Relaxed structures: amorphous Si71P18Y11 oxide

A learned potential made each cell by melting and quenching, and DFT then relaxed it at 0 K.

A cell of the glass, with its volume free (O67P6Si23Y4), relaxed in r2SCAN+rVV10:
100
Lattice="11.3709 0 0 0 11.3709 0 0 0 11.3709" pbc="T T T"
O 8.942 11.204 0.067
O 6.93 2.313 0.193
Si 10.387 0.126 0.737
Si 1.276 1.9 0.675
O 11.191 10.081 0.778
P 5.669 9.974 1.045
O 4.416 10.9 0.96
O 9.645 7.457 1.228
O 5.237 8.569 1.197
Si 2.787 10.77 1.171
O 9.172 3.136 1.356
O 2.063 0.749 1.62
Si 7.596 2.758 1.574
Y 4.443 6.543 1.638
O 0.492 2.903 1.719
O 2.694 5.336 1.818
O 10.229 0.839 2.217
O 2.402 9.489 2.16
O 6.511 10.464 2.228
Si 10.385 2.576 2.306
O 6.721 3.912 2.257
O 0.148 5.959 2.413
Si 10.497 7.193 2.537
O 7.588 1.471 2.593
O 0.103 8.508 2.839
Si 1.679 5.75 2.926
Si 6.542 0.391 3.271
O 5.045 0.971 3.285
O 5.452 5.894 3.346
P 1.568 8.771 3.283
O 2.213 7.36 3.365
Si 5.889 4.393 3.58
O 10.065 2.831 3.832
O 9.474 6.944 3.762
O 4.607 3.445 3.901
O 1.654 4.916 4.302
Si 4.3 1.942 4.394
Y 9.297 0.922 4.511
O 1.59 9.588 4.508
O 7.309 0.032 4.598
O 2.798 1.585 4.705
O 6.896 4.128 4.833
O 9.905 10.154 4.8
Si 9.598 6.567 5.328
O 4.303 10.655 5.547
O 10.874 5.665 5.611
Si 0.949 4.97 5.744
O 5.236 1.63 5.793
O 11.196 1.148 5.864
Y 2.083 11.278 5.924
O 8.282 5.99 6.006
O 9.878 7.985 6.087
P 9.634 9.483 6.098
Si 7.263 4.763 6.248
O 0.666 3.475 6.305
P 4.847 0.286 6.516
O 8.189 9.712 6.606
O 1.859 5.787 6.775
P 0.212 2.153 6.94
O 5.692 7.857 6.86
O 8.461 0.949 6.954
O 8.052 3.596 7.048
O 5.946 5.309 7.047
O 10.524 10.034 7.222
O 6.077 11.178 7.32
O 3.744 0.599 7.513
O 1.779 9.825 7.466
Si 7.647 10.978 7.484
P 5.479 6.694 7.703
O 1.308 1.565 7.773
Si 8.705 2.354 7.811
O 10.334 2.532 7.812
Si 0.421 9.446 8.116
Si 2.658 5.51 8.173
O 4 6.469 8.167
O 3.095 4.01 8.285
O 0.178 7.86 8.351
O 6.31 6.745 9.033
O 7.958 10.678 9.023
Y 3.26 2.123 9.1
O 8.09 2.127 9.255
O 1.619 5.947 9.382
O 5.383 2.046 9.452
O 0.115 10.152 9.556
Si 0.461 7.014 9.704
O 6.848 4.281 9.76
Si 6.713 2.684 9.999
O 10.369 6.515 10.231
Si 6.518 5.744 10.332
O 8.747 8.702 10.528
Si 8.086 10.17 10.535
O 0.991 8.029 10.888
Si 0.788 9.636 10.92
O 2.277 2.444 10.977
O 7.865 6.291 11.066
Si 9.159 7.217 11.074
O 6.535 10.175 11.147
O 2.256 10.311 11.089
O 11.359 1.14 11.305
O 5.265 5.761 11.283

A cell of the glass, with its volume free (O69P6Si24Y4), relaxed in r2SCAN+rVV10:
103
Lattice="11.1262 0 0 0 11.1262 0 0 0 11.1262" pbc="T T T"
Si 0.17 6.106 0.095
O 0.969 9.367 0.297
Si 6.528 10.301 0.326
O 10.002 0.475 0.392
O 4.664 2.385 0.427
Si 0.371 0.981 0.813
O 10.534 7.348 0.806
O 6.552 5.416 1.052
O 6.62 0.572 1.24
O 0.033 2.514 1.22
O 5.861 9.129 1.223
O 0.348 5.072 1.301
Si 0.273 8.552 1.45
Si 5.616 1.863 1.54
O 6.797 2.965 2.007
Si 0.575 3.724 2.093
O 0.941 0.281 2.154
O 3.735 7.848 2.213
O 10.182 9.377 2.263
O 2.173 3.584 2.363
Si 6.35 4.503 2.378
Si 5.002 8.787 2.549
O 1.179 7.94 2.67
O 4.798 4.499 2.812
O 8.602 7.554 2.911
O 5.03 1.481 3.011
O 7.913 9.968 3.135
Y 7.992 1.079 3.23
P 9.05 9.011 3.221
O 4.401 10.131 3.207
Si 3.248 4.346 3.325
Si 2.579 7.41 3.255
O 10.595 3.754 3.362
O 7.438 5.147 3.386
O 2.622 5.821 3.486
Si 0.409 0.524 3.676
O 9.968 0.816 3.716
O 5.843 7.963 3.664
Si 8.325 6.348 3.995
Si 4.67 0.321 4.087
O 1.2 1.788 4.289
O 9.808 5.826 4.415
O 0.777 10.292 4.505
O 7.367 2.333 4.747
O 3.284 3.456 4.671
O 9.611 8.98 4.67
P 10.421 4.425 4.756
O 2.889 8.042 4.765
O 3.447 0.786 4.984
O 5.927 0.044 5.08
Si 2.507 2.093 5.2
Si 6.078 7.586 5.22
O 7.605 6.997 5.266
O 0.607 4.504 5.411
Si 11.052 9.276 5.406
O 9.323 3.745 5.6
O 0.61 7.806 5.557
O 5.087 6.383 5.687
Si 7.756 3.249 5.963
P 2.103 7.714 6.11
O 6.733 4.464 6.181
O 6.054 8.854 6.186
Si 6.161 10.424 6.53
O 2.379 6.325 6.577
O 2.154 2.353 6.706
Si 5.523 5.308 6.848
O 10.826 9.874 6.858
O 7.596 10.983 7.041
O 2.29 8.751 7.161
Y 1.83 4.352 7.336
O 7.742 2.494 7.404
O 9.907 1.09 7.474
O 4.386 4.445 7.58
O 5.046 10.747 7.633
Si 8.322 1.066 7.849
O 10.878 4.963 7.886
O 6.253 6.332 7.927
Si 10.864 11.019 7.967
O 1.208 0.434 8.33
O 8.658 6.035 8.278
O 10.782 7.413 8.581
O 7.649 8.387 8.566
P 10.215 6.032 8.69
P 7.43 6.959 8.689
Si 4.415 10.65 9.134
O 3.657 1.014 9.236
O 2.184 3.044 9.244
Si 2.059 1.422 9.33
O 10.231 10.287 9.294
O 8.256 0.854 9.462
Y 1.566 8.48 9.484
O 3.44 9.487 9.521
Y 4.435 3.343 9.606
O 6.637 4.032 10.008
O 10.151 5.528 10.174
O 7.071 6.554 10.189
O 5.671 10.71 10.172
Si 9.139 10.911 10.338
O 4.707 5.46 10.468
O 1.503 6.528 10.455
P 6.194 5.313 10.666
O 1.464 1.003 10.776
O 8.066 9.94 11.075

A cell of the glass, with its volume free (O69P6Si24Y4), relaxed in r2SCAN+rVV10:
103
Lattice="11.3349 0 0 0 11.3349 0 0 0 11.3349" pbc="T T T"
O 2.681 6.298 0.11
O 0.385 10.198 0.146
O 8.203 2.716 0.307
O 6.982 8.443 0.41
O 0.755 4.628 0.737
O 4.636 7.917 0.88
Si 1.882 10.126 0.919
O 6.343 6.031 1.113
Y 7.608 10.469 1.077
O 2.646 2.336 1.192
Si 3.173 7.355 1.214
P 6.14 7.474 1.197
O 2.116 8.561 1.298
O 9.442 9.655 1.753
Si 7.869 2.425 1.854
O 5.748 11.027 2.08
O 6.286 2.735 2.214
P 0.483 4.183 2.174
O 1.748 11.058 2.182
O 8.357 0.994 2.368
O 0.18 2.745 2.404
O 10.651 5.102 2.644
O 3.234 6.621 2.671
O 6.275 7.989 2.727
O 8.717 3.379 2.923
Y 2.156 1.57 3.08
O 1.687 4.565 3.092
O 11.291 8.525 3.238
Si 9.903 9.504 3.234
O 4.117 2.61 3.55
P 5.61 2.688 3.648
Si 9.336 4.707 3.552
O 8.41 5.997 3.607
Si 5.578 11.171 3.629
Si 2.442 5.848 3.808
O 8.845 8.586 4.083
O 10.188 10.796 4.105
O 3.981 10.94 4.08
O 6.096 1.286 4.249
Si 6.017 8.419 4.246
Y 9.559 1.376 4.425
O 1.256 6.814 4.434
O 2.032 9.194 4.39
O 6.185 3.801 4.473
P 0.792 8.296 4.486
O 6.388 9.997 4.458
Si 8.419 7.206 4.701
O 4.447 8.321 4.653
Si 3.519 9.616 4.913
O 0.299 1.684 5.03
O 3.286 5.314 5.045
O 9.793 4.271 5.078
O 6.867 7.395 5.208
O 11.323 8.54 5.711
O 9.396 6.714 5.883
O 1.694 3.5 6.089
Si 1.093 2.027 6.38
Si 2.923 4.478 6.444
Si 9.768 5.233 6.427
O 2.392 1.032 6.453
O 8.776 1.42 6.53
O 3.477 9.949 6.475
Y 6.093 4.611 6.594
O 4.233 3.805 6.959
O 0.941 10.325 7.011
O 6.663 2.634 7.08
Si 2.416 10.936 7.211
O 11.11 5.188 7.277
O 8.525 4.836 7.373
O 2.386 5.538 7.534
Si 0.143 8.964 7.452
P 7.682 1.658 7.551
O 0.846 7.529 7.73
O 9.854 9.049 7.676
O 0.304 1.957 7.826
O 6.975 0.322 7.899
Si 0.951 5.99 8.073
O 6.448 5.755 8.42
O 2.819 11.083 8.73
Si 7.973 5.637 8.788
O 7.428 9.289 8.794
O 8.243 2.167 8.919
Si 8.882 8.634 8.909
O 8.806 7.026 9.011
O 0.554 9.35 9.18
Si 6.793 10.726 9.258
Si 0.049 1.68 9.409
O 10.673 0.184 9.618
O 5.211 10.555 9.574
O 0.841 5.644 9.657
O 8.469 4.62 9.947
Si 3.813 11.234 9.989
O 10.386 2.765 10.08
P 11.014 10.095 10.141
Si 8.79 3.062 10.169
O 3.963 1.48 10.342
O 1.381 1.646 10.281
O 9.665 9.326 10.251
O 2.694 3.877 10.389
O 7.557 0.009 10.492
Si 1.791 5.116 10.848
Si 2.715 2.337 10.951
O 3.061 10.493 11.212

A cell of the glass, with its volume free (O69P6Si24Y4), relaxed in r2SCAN+rVV10:
103
Lattice="11.4146 0 0 0 11.4146 0 0 0 11.4146" pbc="T T T"
O 7.864 6.181 0.236
O 6.014 3.856 0.434
O 5.945 1.25 0.528
O 2.003 5.983 0.453
O 6.724 10.096 0.544
Si 5.461 11.123 0.536
P 1.381 0.182 0.725
O 2.169 10.249 0.926
Si 8.266 10.449 0.854
O 11.399 0.145 1.133
O 10.18 5.455 1.121
O 9.23 9.169 1.128
O 3.572 3.49 1.316
O 4.711 5.909 1.349
P 8.736 5.876 1.353
O 2.262 1.211 1.523
Si 4.983 4.321 1.583
O 4.538 10.819 1.827
O 3.778 8.313 1.893
Y 0.666 5.993 1.96
Si 3.276 9.833 2.087
Si 2.572 2.638 2.207
O 11.155 7.961 2.217
O 8.184 11.266 2.258
O 1.13 3.451 2.414
O 8.14 4.824 2.386
O 8.811 7.109 2.432
P 9.722 8.395 2.397
Si 4.257 6.9 2.537
O 8.531 2.234 2.597
O 5.453 4.022 3.07
O 2.799 6.236 3.127
P 8.184 0.901 3.361
Si 8.694 3.67 3.379
O 2.569 10.01 3.507
O 9.423 9.162 3.637
O 3.112 2.386 3.715
O 10.284 3.868 3.654
O 5.24 6.871 3.79
Si 0.407 3.587 3.898
O 6.898 1.042 4.116
O 9.283 0.634 4.389
O 1.003 5.045 4.365
Si 2.396 5.861 4.65
O 7.91 3.718 4.767
Y 6.012 5.096 4.777
O 0.835 2.433 4.919
Si 2.065 10.312 5.025
Si 2.402 1.936 5.108
O 0.516 10.102 5.287
O 2.53 0.399 5.367
O 3.579 5.013 5.429
O 1.953 7.163 5.432
Y 9.831 10.094 5.55
O 2.996 9.436 6.046
Y 7.867 1.779 6.11
O 3.054 2.676 6.38
O 9.526 8.255 6.578
O 6.736 6.07 6.654
Si 2.556 8.026 6.656
O 7.765 10.935 6.681
Si 3.166 4.206 6.846
O 6.232 2.929 6.937
O 9.876 1.674 6.95
O 1.742 4.851 7.177
O 3.836 7.206 7.238
O 10.757 6.032 7.447
Si 9.787 7.309 7.809
O 1.415 8.146 7.771
O 4.297 4.334 7.979
Si 0.416 5.04 8.125
P 7.005 6.136 8.123
P 7.249 10.742 8.119
O 5.674 11.015 8.078
O 0.886 1.283 8.166
Si 10.839 2.035 8.164
Si 5.721 3.563 8.3
O 11.139 3.614 8.294
O 8.408 6.62 8.46
O 3.06 11.289 8.556
O 7.756 0.686 8.812
O 6.811 4.737 8.776
O 5.974 7.042 8.837
Si 4.395 7.423 8.752
O 7.61 9.532 8.849
O 10.518 8.098 9.038
O 4.232 8.985 9.035
Si 4.424 10.572 9.047
Si 1.56 0.157 9.095
Si 0.611 8.654 9.088
O 0.616 10.263 9.086
O 1.007 5.606 9.505
O 10.163 1.578 9.577
O 5.571 2.592 9.589
O 3.517 6.558 9.774
Si 8.72 1.143 10.083
Si 2.01 6.531 10.391
O 1.406 8.055 10.359
O 4.64 10.958 10.585
O 1.666 0.627 10.666
O 7.943 2.401 10.735
Si 6.352 2.535 11.033
O 8.877 11.329 11.096

A cell of the glass, with its volume free (O66P6Si24Y2), relaxed in r2SCAN+rVV10:
98
Lattice="11.2055 0 0 0 11.2055 0 0 0 11.2055" pbc="T T T"
O 0.004 1.34 0.18
O 5.49 6.137 0.186
Si 5.399 1.643 0.367
O 6.323 8.707 0.374
O 3.54 4.488 0.538
O 6.607 2.696 0.587
O 8.031 6.629 0.581
Si 9.783 0.78 0.731
O 5.946 0.19 0.847
Si 6.536 7.144 0.819
P 1.575 7.5 0.946
O 9.743 10.405 0.87
P 2.875 3.131 0.975
O 4.091 2.13 1.206
O 3.982 9.75 1.173
Si 5.603 9.889 1.234
O 0.252 7.864 1.536
O 2.707 7.284 1.905
O 2.001 3.233 2.122
O 9.368 1.404 2.196
O 6.23 7.144 2.438
Y 10.264 9.305 2.608
O 5.958 9.556 2.805
P 6.736 8.284 3.439
O 8.201 8.502 3.362
O 0.505 10.8 3.487
Si 8.942 1.434 3.736
Y 3.782 7.956 3.76
O 7.923 2.646 4.031
O 8.149 0.034 4.241
O 11.084 7.975 4.301
O 10.247 1.456 4.708
O 5.964 7.969 4.677
O 9.119 5.533 4.753
O 3.052 6.41 4.801
Si 0.122 0.249 4.889
O 3.606 9.858 4.899
O 5.547 3.085 5.171
O 4.084 1.081 5.4
Si 7.09 2.826 5.428
O 3.228 3.769 5.413
O 10.479 10.125 5.535
O 5.896 10.589 5.539
P 10.806 8.603 5.596
P 4.38 10.841 5.721
Si 7.422 11.173 5.712
Si 2.797 5.246 5.858
P 8.725 5.216 6.112
O 1.057 0.662 6.162
Si 4.173 2.637 6.168
O 7.346 1.452 6.283
O 7.916 3.906 6.335
O 1.236 5.315 6.348
O 9.545 8.092 6.356
O 0.773 8.441 6.596
O 7.736 6.253 6.756
O 8.102 10.257 6.843
O 0.282 2.977 7.152
O 9.908 5.115 7.166
O 3.734 5.54 7.175
O 2.881 2.209 7.264
O 4.104 10.627 7.253
Si 1.36 1.767 7.352
Si 0.243 4.564 7.356
O 5.207 2.672 7.493
Si 8.949 9.104 7.543
O 3.487 8.104 7.697
Si 4.127 6.698 8.181
Si 7.286 6.777 8.212
Si 0.558 8.888 8.179
O 5.71 6.967 8.266
Si 3.363 9.596 8.268
O 10.298 9.575 8.339
O 1.776 9.9 8.448
O 8.003 8.211 8.478
O 1.069 1.255 8.894
O 0.667 4.928 8.906
Si 5.603 2.803 9.008
O 0.672 7.544 9.018
O 7.218 2.807 9.245
O 7.749 5.747 9.346
O 5.063 4.211 9.61
O 3.586 6.317 9.675
O 3.974 9.74 9.761
Si 0.422 6.199 9.862
O 5.023 1.609 9.989
O 10.129 6.213 10.399
Si 1.323 1.31 10.485
Si 4.396 5.26 10.607
Si 7.866 2.755 10.736
Si 8.67 5.641 10.666
O 2.219 2.651 10.828
O 8.723 1.413 10.874
O 2.235 0.069 11.015
O 8.716 4.088 11.083
Si 3.017 9.896 11.075
O 1.378 6.268 11.201
O 1.97 8.663 11.16

A cell of the glass, with its volume free (O67P6Si23Y4), relaxed in r2SCAN+rVV10:
100
Lattice="11.2362 0 0 0 11.2362 0 0 0 11.2362" pbc="T T T"
O 4.125 9.817 0.122
O 5.565 4.498 0.153
P 6.61 5.485 0.527
Si 9.833 1.524 0.719
O 10.346 3.021 0.749
O 8 4.965 0.81
O 10.808 0.275 0.942
O 1.715 5.891 0.954
Si 1.054 10.991 1.171
O 3.838 1.756 1.325
P 7.23 9.308 1.389
O 7.343 10.868 1.523
O 1.054 9.482 1.741
Si 4.335 9.485 1.67
O 6.123 6.289 1.806
O 8.333 8.504 1.874
O 5.841 9 2.054
O 8.945 1.612 2.167
O 3.358 8.355 2.24
O 1.801 0.69 2.301
Y 9.378 4.08 2.276
P 1.291 5.819 2.42
P 3.32 0.979 2.493
O 4.094 10.85 2.526
O 11.187 5.194 2.584
Si 7.759 0.641 2.732
O 6.563 1.729 2.898
Si 1.909 8.738 2.93
O 4.65 3.634 2.965
O 1.254 7.211 3.061
O 2.356 4.993 3.214
O 7.044 4.419 3.36
Si 6.25 5.931 3.379
Si 6.055 3.083 3.568
O 3.449 1.505 3.884
Si 3.761 4.6 3.932
O 4.766 5.887 4.049
O 8.127 10.964 3.982
O 7.157 6.943 4.242
O 2.043 9.568 4.25
O 0.529 1.039 4.912
O 10.545 3.494 4.953
O 9.154 5.598 5.111
O 5.983 2.895 5.151
O 3.567 3.888 5.38
Y 2.427 0.178 5.464
O 9.154 1.418 5.572
Si 10.69 1.954 5.586
Si 7.87 6.472 5.626
Si 8.518 11.151 5.58
O 9.803 10.193 5.993
Si 4.672 2.889 6.117
Si 9.955 4.542 6.06
O 6.705 5.667 6.439
O 7.191 10.955 6.433
O 4.293 1.39 6.473
O 8.519 7.597 6.566
O 3.69 10.005 6.839
O 8.756 3.84 6.899
O 1.078 9.5 6.963
O 10.992 5.187 7.146
O 11.072 2.338 7.151
Si 10.778 10.012 7.281
O 1.848 0.928 7.517
O 5.205 3.605 7.482
O 2.986 7.635 7.731
Si 2.55 9.211 7.652
Y 5.431 11.147 7.652
Si 6.027 4.984 7.751
Si 8.968 7.813 8.114
O 10.829 0.125 8.175
P 0.578 1.389 8.198
O 10.086 8.938 8.248
O 4.926 5.949 8.377
Si 8.486 3.65 8.477
O 8.098 2.1 8.71
O 7.195 4.591 8.807
Si 10.693 5.335 8.774
O 7.588 8.209 8.826
O 9.607 6.541 8.851
Si 3.975 7.126 8.915
O 2.574 9.65 9.209
O 7.005 0 9.3
O 9.804 4.074 9.291
O 5.071 8.284 9.363
O 0.623 1.992 9.528
O 4.136 0.59 9.608
O 0.745 5.596 9.69
P 7.553 1.245 9.915
Si 6.547 8.07 10.009
O 3.107 6.657 10.181
Si 3.224 10.677 10.276
O 2.792 4.043 10.538
Si 2.094 5.446 10.604
O 6.564 2.062 10.694
Y 4.394 2.659 10.697
O 6.676 6.614 10.701
O 8.827 0.995 10.777
O 6.911 9.192 11.107
O 1.944 11.199 11.1
